Monoclinic LaY3Te4F4 from first principles

This crystal was derived from LaSF (R-3m; itself a constructed crystal) by replacing S by Te, then replacing 75% of the La by Y in an ordered pattern.

How was it computed?
The geometry is from HSE06 (our DFT code, 420 eV cutoff) under symmetry constraints. Values from r2SCAN (our DFT code) and the machine-learned potential PET-MAD-S 1.6 follow a separate relaxation.

Computing times, on virtual CPUs of a shared Intel Xeon server
Method | k-points | One run
HSE06 (our DFT code) | 4×2×2 | 2.1 min on 1 CPU
r2SCAN (our DFT code) | 6×4×3 | 2.8 min on 1 CPU
PET-MAD-S 1.6 | n/a | under 1 s on 1 CPU
One run is the wall time to compute the 12-atom cell from scratch, at fixed geometry with those k-points, plus any analysis of its bands, orbitals and charges, which differs between methods. Semilocal runs correct the energies, forces and stresses of HSE06 (our DFT code) for a coarse k-mesh, and a single run's time leaves them out.

A machine-learned potential finds that this structure, once disturbed, distorts and gains at least 82 meV per atom. Spin-orbit coupling is left out of the properties listed below, though the crystal holds Te. The HSE06 k-mesh is coarse, which can put its gap about 0.05 eV off.

Where are the atoms?
The crystal is monoclinic (P2/m). Its primitive cell in POSCAR format:
LaY3Te4F4
1.0
4.1881 0 0
0 -7.2749 0.0022
0 2.428 -9.9727
F Te Y La
4 4 3 1
Direct
0 0.6699 0.0085
0.5 0.1701 0.0135
0 0.3301 0.9915
0.5 0.8299 0.9865
0 0.907 0.6887
0.5 0.3859 0.6935
0 0.093 0.3113
0.5 0.6141 0.3065
0 0 0
0.5 0.5 0
0.5 0 0.5
0 0.5 0.5

What is known of its stability?
At 0 K, HSE06 finds it unstable, with imaginary vibration at the zone centre (down to 41i cm⁻¹), though PBEsol in our DFT code finds no imaginary vibration at the zone centre.

What does the calculation predict?
Method | Band gap (eV) | Formation energy (eV/atom) | Volume per atom (Å³) | Bulk modulus (GPa)
HSE06 | 1.03 | −2.753 | 25.32 | n/a
r2SCAN | 0.80 | −2.826 | 25.37 | n/a
PET-MAD-S 1.6 | n/a | −2.856 | 25.27 | 62

In HSE06 the gap is indirect. Local-orbital LDA in the program CP2K disagrees on the band gap, giving 0.26 eV. PBEsol in our DFT code disagrees on the band gap, giving 0.28 eV.